Relaxed surfaces of Ba2ZnO3 (C2/c)

Miller indices refer to the conventional cell with roughly a = 5.8 Å, b = 11.4 Å, c = 12.6 Å, beta = 93.6°. A slab's termination, or an adsorbate's site, needn't be the most stable one. Unless it was free, the lattice is the bulk crystal's, which may come from another functional.

A (10-1) slab (24 Ba, 36 O and 12 Zn atoms), relaxed in RPBE with the first 24 atoms held:
72
Lattice="11.5937 0 0 0 13.8127 0 0 0 22.9915" pbc="T T F"
Zn 5.827 1.996 10.699
Ba 2.385 2.157 10.705
Zn 11.563 8.903 10.699
Ba 3.412 9.063 10.705
O 4.649 3.597 11.107
O 1.148 10.503 11.107
O 7.782 2.232 11.201
Ba 10.397 3.018 11.169
O 9.609 9.138 11.201
Ba 6.994 9.924 11.169
O 0.106 0.463 11.496
O 4.727 0.463 11.496
O 1.07 7.369 11.496
O 5.691 7.369 11.496
Ba 6.994 4.814 11.822
O 9.609 5.6 11.79
Ba 10.397 11.72 11.822
O 7.782 12.506 11.79
O 1.148 4.235 11.885
O 4.649 11.141 11.885
Ba 3.412 5.675 12.286
Zn 11.563 5.835 12.293
Ba 2.385 12.581 12.286
Zn 5.827 12.742 12.293
Zn 0.089 3.228 8.237
Ba 8.202 3.318 8.171
Zn 5.708 10.134 8.237
Ba 9.188 10.224 8.171
O 1.925 3.66 8.479
Ba 4.515 4.173 8.499
O 10.415 4.73 8.51
O 3.872 10.566 8.479
Ba 1.282 11.079 8.499
O 6.976 11.637 8.51
O 6.052 1.715 8.68
O 10.551 1.696 8.725
O 6.84 8.602 8.725
O 11.338 8.621 8.68
Ba 1.27 6.266 8.917
Ba 4.527 13.172 8.917
O 6.961 5.315 9.076
O 10.429 12.222 9.076
O 3.812 6.57 9.219
O 1.985 13.477 9.219
Zn 0.029 0.096 9.441
Zn 5.767 7.002 9.441
Ba 9.204 6.804 9.489
Ba 8.187 13.71 9.489
Ba 8.187 1.028 13.502
Ba 9.204 7.935 13.502
Zn 0.029 0.829 13.55
Zn 5.767 7.736 13.55
O 1.985 1.261 13.772
O 3.812 8.168 13.772
O 10.429 2.516 13.916
O 6.961 9.423 13.916
Ba 4.527 1.566 14.075
Ba 1.27 8.472 14.075
O 6.84 6.136 14.266
O 11.338 6.117 14.312
O 6.052 13.023 14.312
O 10.551 13.042 14.266
O 6.976 3.102 14.482
Ba 1.282 3.659 14.492
O 3.872 4.172 14.513
O 10.415 10.008 14.482
Ba 4.515 10.565 14.492
O 1.925 11.079 14.513
Ba 9.188 4.514 14.821
Zn 5.708 4.604 14.755
Ba 8.202 11.42 14.821
Zn 0.089 11.51 14.755

A (10-1) slab with H added as an adsorbate (24 Ba, 1 H, 36 O and 12 Zn atoms), relaxed in RPBE with the first 38 atoms held:
73
Lattice="11.5937 0 0 0 13.8127 0 0 0 22.9915" pbc="T T F"
Ba 8.202 3.318 6.921
Ba 9.188 10.224 6.921
Zn 0.089 3.228 6.987
Zn 5.708 10.134 6.987
O 1.925 3.66 7.229
Ba 4.515 4.173 7.249
O 3.872 10.566 7.229
Ba 1.282 11.079 7.249
O 10.415 4.73 7.26
O 6.976 11.637 7.26
O 6.052 1.715 7.43
O 11.338 8.621 7.43
O 10.551 1.696 7.475
O 6.84 8.602 7.475
Ba 1.27 6.266 7.667
Ba 4.527 13.172 7.667
O 6.961 5.315 7.826
O 10.429 12.222 7.826
O 3.812 6.57 7.969
O 1.985 13.477 7.969
Zn 0.029 0.096 8.191
Ba 9.204 6.804 8.239
Zn 5.767 7.002 8.191
Ba 8.187 13.71 8.239
Zn 5.827 1.996 9.449
Zn 11.563 8.903 9.449
Ba 2.385 2.157 9.455
Ba 3.412 9.063 9.455
Ba 10.397 3.018 9.919
O 4.649 3.597 9.857
Ba 6.994 9.924 9.919
O 1.148 10.503 9.857
O 7.782 2.232 9.951
O 9.609 9.138 9.951
O 0.106 0.463 10.246
O 4.727 0.463 10.246
O 1.07 7.369 10.246
O 5.691 7.369 10.246
Ba 6.959 4.833 10.513
Ba 10.388 11.693 10.526
O 9.561 5.559 10.622
O 7.827 12.474 10.59
O 4.638 11.161 10.747
O 1.157 4.197 10.797
Ba 2.354 12.546 10.906
Ba 3.438 5.735 10.961
Zn 11.526 5.831 11.109
Zn 5.858 12.744 11.113
Ba 8.173 0.99 12.238
Zn 11.412 0.81 12.27
Zn 5.758 7.762 12.309
Ba 9.179 7.938 12.28
O 3.8 8.193 12.508
O 10.415 2.514 12.649
O 6.963 9.422 12.659
Ba 1.262 8.492 12.842
O 1.848 1.012 12.916
Ba 4.682 1.643 12.864
O 6.815 6.141 13.013
O 10.462 13.015 13.004
O 11.379 6.116 13.112
O 6.092 13.134 13.085
O 6.876 3.094 13.211
O 3.812 4.186 13.229
O 10.428 9.994 13.225
O 1.918 11.174 13.214
Ba 4.498 10.582 13.285
Ba 1.221 3.847 13.362
Zn 5.637 4.668 13.5
Zn 0.068 11.515 13.497
Ba 9.073 4.486 13.582
Ba 8.222 11.403 13.636
H 1.831 0.381 13.66

A (10-1) slab with H added as an adsorbate (24 Ba, 1 H, 36 O and 12 Zn atoms), relaxed in RPBE with the first 38 atoms held:
73
Lattice="11.5937 0 0 0 13.8127 0 0 0 22.9915" pbc="T T F"
Ba 8.202 3.318 6.921
Ba 9.188 10.224 6.921
Zn 0.089 3.228 6.987
Zn 5.708 10.134 6.987
O 1.925 3.66 7.229
Ba 4.515 4.173 7.249
O 3.872 10.566 7.229
Ba 1.282 11.079 7.249
O 10.415 4.73 7.26
O 6.976 11.637 7.26
O 6.052 1.715 7.43
O 11.338 8.621 7.43
O 10.551 1.696 7.475
O 6.84 8.602 7.475
Ba 1.27 6.266 7.667
Ba 4.527 13.172 7.667
O 6.961 5.315 7.826
O 10.429 12.222 7.826
O 3.812 6.57 7.969
O 1.985 13.477 7.969
Zn 0.029 0.096 8.191
Ba 9.204 6.804 8.239
Zn 5.767 7.002 8.191
Ba 8.187 13.71 8.239
Zn 5.827 1.996 9.449
Zn 11.563 8.903 9.449
Ba 2.385 2.157 9.455
Ba 3.412 9.063 9.455
Ba 10.397 3.018 9.919
O 4.649 3.597 9.857
Ba 6.994 9.924 9.919
O 1.148 10.503 9.857
O 7.782 2.232 9.951
O 9.609 9.138 9.951
O 0.106 0.463 10.246
O 4.727 0.463 10.246
O 1.07 7.369 10.246
O 5.691 7.369 10.246
Ba 6.96 4.822 10.535
Ba 10.411 11.724 10.528
O 7.839 12.479 10.591
O 9.627 5.643 10.67
O 4.653 11.16 10.727
O 1.13 4.3 10.789
Zn 11.543 5.844 10.83
Ba 3.462 5.734 11.019
Ba 2.352 12.66 10.953
Zn 5.866 12.742 11.097
Ba 8.188 0.988 12.24
Zn 11.585 0.85 12.301
Zn 5.749 7.766 12.315
Ba 9.147 7.952 12.319
O 1.952 1.281 12.508
O 3.793 8.225 12.471
O 10.378 2.525 12.645
Ba 1.292 8.698 12.747
O 6.965 9.419 12.674
Ba 4.537 1.561 12.855
O 6.778 6.117 12.998
O 10.502 13.087 13.015
O 6.079 13.051 13.088
O 3.804 4.175 13.227
O 10.443 10.05 13.194
O 1.912 11.166 13.206
O 6.875 3.066 13.261
Ba 1.28 3.588 13.325
Ba 4.538 10.631 13.266
Zn 5.625 4.621 13.51
O 11.145 6.24 13.533
Zn 0.076 11.6 13.499
Ba 8.239 11.428 13.616
Ba 8.982 4.344 13.775
H 11.393 6.443 14.455

A (10-1) slab (24 Ba, 36 O and 12 Zn atoms), relaxed in RPBE with the first 38 atoms held:
72
Lattice="11.5937 0 0 0 13.8127 0 0 0 22.9915" pbc="T T F"
Ba 8.202 3.318 6.921
Ba 9.188 10.224 6.921
Zn 0.089 3.228 6.987
Zn 5.708 10.134 6.987
O 1.925 3.66 7.229
Ba 4.515 4.173 7.249
O 3.872 10.566 7.229
Ba 1.282 11.079 7.249
O 10.415 4.73 7.26
O 6.976 11.637 7.26
O 6.052 1.715 7.43
O 11.338 8.621 7.43
O 10.551 1.696 7.475
O 6.84 8.602 7.475
Ba 1.27 6.266 7.667
Ba 4.527 13.172 7.667
O 6.961 5.315 7.826
O 10.429 12.222 7.826
O 3.812 6.57 7.969
O 1.985 13.477 7.969
Zn 0.029 0.096 8.191
Ba 9.204 6.804 8.239
Zn 5.767 7.002 8.191
Ba 8.187 13.71 8.239
Zn 5.827 1.996 9.449
Zn 11.563 8.903 9.449
Ba 2.385 2.157 9.455
Ba 3.412 9.063 9.455
Ba 10.397 3.018 9.919
O 4.649 3.597 9.857
Ba 6.994 9.924 9.919
O 1.148 10.503 9.857
O 7.782 2.232 9.951
O 9.609 9.138 9.951
O 0.106 0.463 10.246
O 4.727 0.463 10.246
O 1.07 7.369 10.246
O 5.691 7.369 10.246
Ba 6.958 4.833 10.535
Ba 10.433 11.74 10.534
O 9.546 5.559 10.604
O 7.847 12.465 10.602
O 1.141 4.263 10.721
O 4.657 11.17 10.722
Ba 3.443 5.745 10.983
Ba 2.354 12.653 10.984
Zn 11.519 5.847 11.112
Zn 5.874 12.754 11.113
Zn 0.033 0.859 12.319
Ba 8.207 1.061 12.282
Zn 5.765 7.766 12.318
Ba 9.188 7.967 12.281
O 1.991 1.287 12.497
O 3.809 8.195 12.495
O 10.435 2.537 12.661
O 6.959 9.442 12.657
Ba 4.542 1.609 12.817
Ba 1.258 8.511 12.82
O 6.837 6.173 13.015
O 10.557 13.077 13.015
O 11.31 6.191 13.093
O 6.091 13.099 13.091
O 6.963 3.128 13.222
O 3.874 4.217 13.236
O 10.431 10.033 13.224
O 1.926 11.122 13.238
Ba 1.304 3.692 13.253
Ba 4.495 10.597 13.252
Zn 5.706 4.642 13.492
Ba 9.176 4.553 13.532
Zn 0.093 11.546 13.492
Ba 8.218 11.459 13.533

A (010) slab with H added as an adsorbate (16 Ba, 1 H, 24 O and 8 Zn atoms), relaxed in RPBE with the first 33 atoms held:
49
Lattice="6.0869 0 0 0.658 12.7011 0 0 0 26.3675" pbc="T T F"
Ba 1.651 1.885 6.782
Ba 4.765 4.466 6.782
O 4.107 1.701 7.071
O 2.309 4.649 7.071
Ba 1.76 7.291 7.774
Ba 5.313 11.761 7.774
O 5.199 6.672 7.931
O 1.874 12.38 7.931
O 3.537 9.526 8.103
O 0.164 3.175 8.794
Zn 4.546 2.06 9.02
Zn 1.87 4.29 9.02
Zn 4.887 8.392 8.968
Zn 2.186 10.66 8.968
O 0.493 9.526 9.162
O 4.731 0.378 10.1
O 3.208 3.175 10.103
O 1.685 5.973 10.1
Ba 1.497 0.92 10.281
Ba 4.919 5.431 10.281
O 4.525 7.996 11.023
O 2.549 11.056 11.023
Ba 1.906 8.314 11.343
Ba 5.168 10.738 11.343
Ba 4.62 1.963 12.525
Ba 1.796 4.387 12.525
O 1.153 1.645 12.844
O 5.263 4.705 12.844
Ba 4.87 7.27 13.587
Ba 2.204 11.781 13.587
O 2.016 6.728 13.768
O 0.493 9.526 13.765
O 5.058 12.323 13.768
O 3.21 3.176 14.688
Zn 1.638 1.96 14.823
Zn 4.78 4.393 14.823
Zn 1.836 8.46 14.807
Zn 5.239 10.593 14.808
O 3.538 9.526 15.065
O 0.165 3.176 15.708
O 1.82 0.335 15.942
O 4.597 6.018 15.941
Ba 4.38 0.722 16.181
Ba 2.038 5.632 16.181
H 0.17 3.18 16.682
O 1.406 8.091 16.758
O 5.673 10.962 16.759
Ba 5.058 8.298 17.184
Ba 2.02 10.757 17.184

A (010) slab with H added as an adsorbate (16 Ba, 1 H, 24 O and 8 Zn atoms), relaxed in RPBE with the first 33 atoms held:
49
Lattice="6.0869 0 0 0.658 12.7011 0 0 0 26.3675" pbc="T T F"
Ba 1.651 1.885 6.782
Ba 4.765 4.466 6.782
O 4.107 1.701 7.071
O 2.309 4.649 7.071
Ba 1.76 7.291 7.774
Ba 5.313 11.761 7.774
O 5.199 6.672 7.931
O 1.874 12.38 7.931
O 3.537 9.526 8.103
O 0.164 3.175 8.794
Zn 4.546 2.06 9.02
Zn 1.87 4.29 9.02
Zn 4.887 8.392 8.968
Zn 2.186 10.66 8.968
O 0.493 9.526 9.162
O 4.731 0.378 10.1
O 3.208 3.175 10.103
O 1.685 5.973 10.1
Ba 1.497 0.92 10.281
Ba 4.919 5.431 10.281
O 4.525 7.996 11.023
O 2.549 11.056 11.023
Ba 1.906 8.314 11.343
Ba 5.168 10.738 11.343
Ba 4.62 1.963 12.525
Ba 1.796 4.387 12.525
O 1.153 1.645 12.844
O 5.263 4.705 12.844
Ba 4.87 7.27 13.587
Ba 2.204 11.781 13.587
O 2.016 6.728 13.768
O 0.493 9.526 13.765
O 5.058 12.323 13.768
O 3.188 3.198 14.704
Zn 4.908 4.155 14.752
Zn 5.244 10.628 14.821
Zn 1.504 2.042 14.895
Zn 1.82 8.438 14.856
O 3.573 9.471 15.148
O 0.203 3.27 15.775
O 1.839 0.354 15.94
Ba 1.82 5.428 16.145
Ba 4.44 0.893 16.151
O 4.611 5.884 16.15
O 1.268 8.006 16.731
O 5.701 11.036 16.771
H 4.894 5.315 16.89
Ba 2.065 10.9 17.166
Ba 5.079 8.539 17.306

A (010) slab (16 Ba, 24 O and 8 Zn atoms), relaxed in RPBE with the first 33 atoms held:
48
Lattice="6.0869 0 0 0.658 12.7011 0 0 0 26.3675" pbc="T T F"
Ba 1.651 1.885 6.782
Ba 4.765 4.466 6.782
O 4.107 1.701 7.071
O 2.309 4.649 7.071
Ba 1.76 7.291 7.774
Ba 5.313 11.761 7.774
O 5.199 6.672 7.931
O 1.874 12.38 7.931
O 3.537 9.526 8.103
O 0.164 3.175 8.794
Zn 4.546 2.06 9.02
Zn 1.87 4.29 9.02
Zn 4.887 8.392 8.968
Zn 2.186 10.66 8.968
O 0.493 9.526 9.162
O 4.731 0.378 10.1
O 3.208 3.175 10.103
O 1.685 5.973 10.1
Ba 1.497 0.92 10.281
Ba 4.919 5.431 10.281
O 4.525 7.996 11.023
O 2.549 11.056 11.023
Ba 1.906 8.314 11.343
Ba 5.168 10.738 11.343
Ba 4.62 1.963 12.525
Ba 1.796 4.387 12.525
O 1.153 1.645 12.844
O 5.263 4.705 12.844
Ba 4.87 7.27 13.587
Ba 2.204 11.781 13.587
O 2.016 6.728 13.768
O 0.493 9.526 13.765
O 5.058 12.323 13.768
O 3.229 3.14 14.708
Zn 1.83 8.412 14.847
Zn 5.238 10.635 14.845
Zn 1.519 2.039 14.901
Zn 4.906 4.306 14.901
O 3.529 9.529 15.072
O 0.18 3.184 15.766
O 1.813 0.311 15.943
O 4.585 6.021 15.933
Ba 4.481 0.936 16.09
Ba 1.944 5.409 16.094
O 1.388 8.033 16.792
O 5.681 10.978 16.798
Ba 5.024 8.229 17.088
Ba 2.049 10.808 17.093

A (10-1) slab (48 Ba, 72 O and 24 Zn atoms), relaxed in r2SCAN with the first 48 atoms held:
144
Lattice="11.3633 0 0 0 13.5427 0 0 0 30.9736" pbc="T T F"
Zn 0.022 0.922 13.344
Zn 5.659 7.693 13.344
Ba 8.018 1.064 13.376
Ba 9.027 7.835 13.376
O 1.939 1.158 13.807
Ba 4.502 1.942 13.779
O 10.244 2.485 13.784
O 3.743 7.929 13.807
Ba 1.179 8.714 13.779
O 6.802 9.257 13.784
O 6.742 6.202 14.126
O 11.298 6.202 14.126
O 5.747 12.973 14.126
O 10.303 12.973 14.126
O 3.743 4.474 14.445
O 1.939 11.245 14.445
O 6.802 3.147 14.468
Ba 1.179 3.689 14.473
O 10.244 9.918 14.468
Ba 4.502 10.461 14.473
Ba 9.027 4.568 14.875
Zn 5.659 4.71 14.908
Ba 8.018 11.339 14.875
Zn 0.022 11.482 14.908
Zn 11.341 6.563 16.065
Ba 3.345 6.705 16.098
Zn 5.704 13.334 16.065
Ba 2.336 13.476 16.098
O 7.62 0.028 16.529
Ba 10.184 0.812 16.5
O 4.562 1.355 16.506
O 9.425 6.799 16.529
Ba 6.861 7.584 16.5
O 1.12 8.126 16.506
O 1.06 5.071 16.848
O 5.616 5.071 16.848
O 0.065 11.843 16.848
O 4.621 11.843 16.848
O 1.12 2.017 17.189
Ba 6.861 2.559 17.195
O 9.425 3.344 17.167
O 4.562 8.788 17.189
Ba 10.184 9.331 17.195
O 7.62 10.115 17.167
Ba 3.345 3.438 17.597
Zn 11.341 3.58 17.63
Ba 2.336 10.209 17.597
Zn 5.704 10.351 17.63
Ba 8.064 3.282 8.241
Ba 8.981 10.053 8.241
Zn 0.086 3.215 8.295
Zn 5.596 9.986 8.295
Ba 4.422 4.138 8.448
Ba 1.26 10.91 8.448
O 1.893 3.612 8.506
O 3.789 10.383 8.506
O 5.897 1.778 8.582
O 10.264 4.722 8.588
O 11.148 8.55 8.582
O 6.781 11.494 8.588
O 10.334 1.718 8.705
O 6.711 8.49 8.705
Ba 1.205 6.233 8.842
Ba 4.477 13.004 8.842
O 6.805 5.291 9.093
O 10.24 12.062 9.093
O 3.76 6.519 9.285
O 1.921 13.291 9.285
Zn 0.004 0.158 9.411
Zn 5.678 6.929 9.411
Ba 8.973 6.755 9.496
Ba 8.073 13.526 9.496
Zn 5.744 2.041 10.537
Zn 11.301 8.813 10.537
Ba 2.276 2.15 10.673
Ba 3.405 8.921 10.673
O 7.653 2.33 11.007
O 4.536 3.546 11.025
O 9.392 9.101 11.007
O 1.145 10.318 11.025
Ba 10.191 3.083 11.182
Ba 6.854 9.854 11.182
O 4.679 0.526 11.302
O 1.003 7.297 11.302
O 11.303 0.57 11.405
O 5.742 7.342 11.405
Ba 6.809 4.819 11.813
O 9.392 5.613 11.805
Ba 10.236 11.59 11.813
O 7.653 12.384 11.805
O 1.115 4.25 11.854
O 4.566 11.021 11.854
Ba 3.315 5.686 12.071
Ba 2.367 12.457 12.071
Zn 11.335 5.834 12.176
Zn 5.71 12.605 12.176
Zn 5.653 5.439 18.798
Zn 0.029 12.211 18.798
Ba 8.997 5.587 18.903
Ba 8.048 12.359 18.903
O 10.248 0.252 19.12
O 6.797 7.023 19.12
O 3.71 5.66 19.169
Ba 1.128 6.454 19.161
O 1.972 12.431 19.169
Ba 4.554 13.225 19.161
O 0.061 3.931 19.569
O 5.621 10.703 19.569
O 6.684 3.976 19.672
O 10.361 10.747 19.672
Ba 1.172 1.419 19.792
Ba 4.51 8.19 19.792
O 6.827 0.955 19.949
O 10.218 7.727 19.949
O 3.71 2.172 19.966
O 1.971 8.943 19.966
Ba 9.087 2.352 20.3
Ba 7.958 9.123 20.3
Zn 5.619 2.46 20.436
Zn 0.063 9.232 20.436
Ba 3.291 4.519 21.478
Ba 2.391 11.29 21.478
Zn 11.359 4.344 21.563
Zn 5.686 11.115 21.563
O 9.442 4.754 21.688
O 7.603 11.525 21.688
O 1.123 5.982 21.88
O 4.559 12.754 21.88
Ba 6.887 5.04 22.132
Ba 10.158 11.811 22.132
O 1.03 2.783 22.269
O 4.652 9.555 22.269
O 5.466 2.723 22.391
O 4.582 6.551 22.386
O 0.216 9.495 22.391
O 1.1 13.322 22.386
Ba 6.942 0.363 22.526
O 9.471 0.89 22.468
Ba 10.103 7.135 22.526
O 7.574 7.661 22.468
Ba 3.299 1.22 22.733
Zn 11.277 1.287 22.679
Ba 2.382 7.991 22.733
Zn 5.768 8.059 22.679
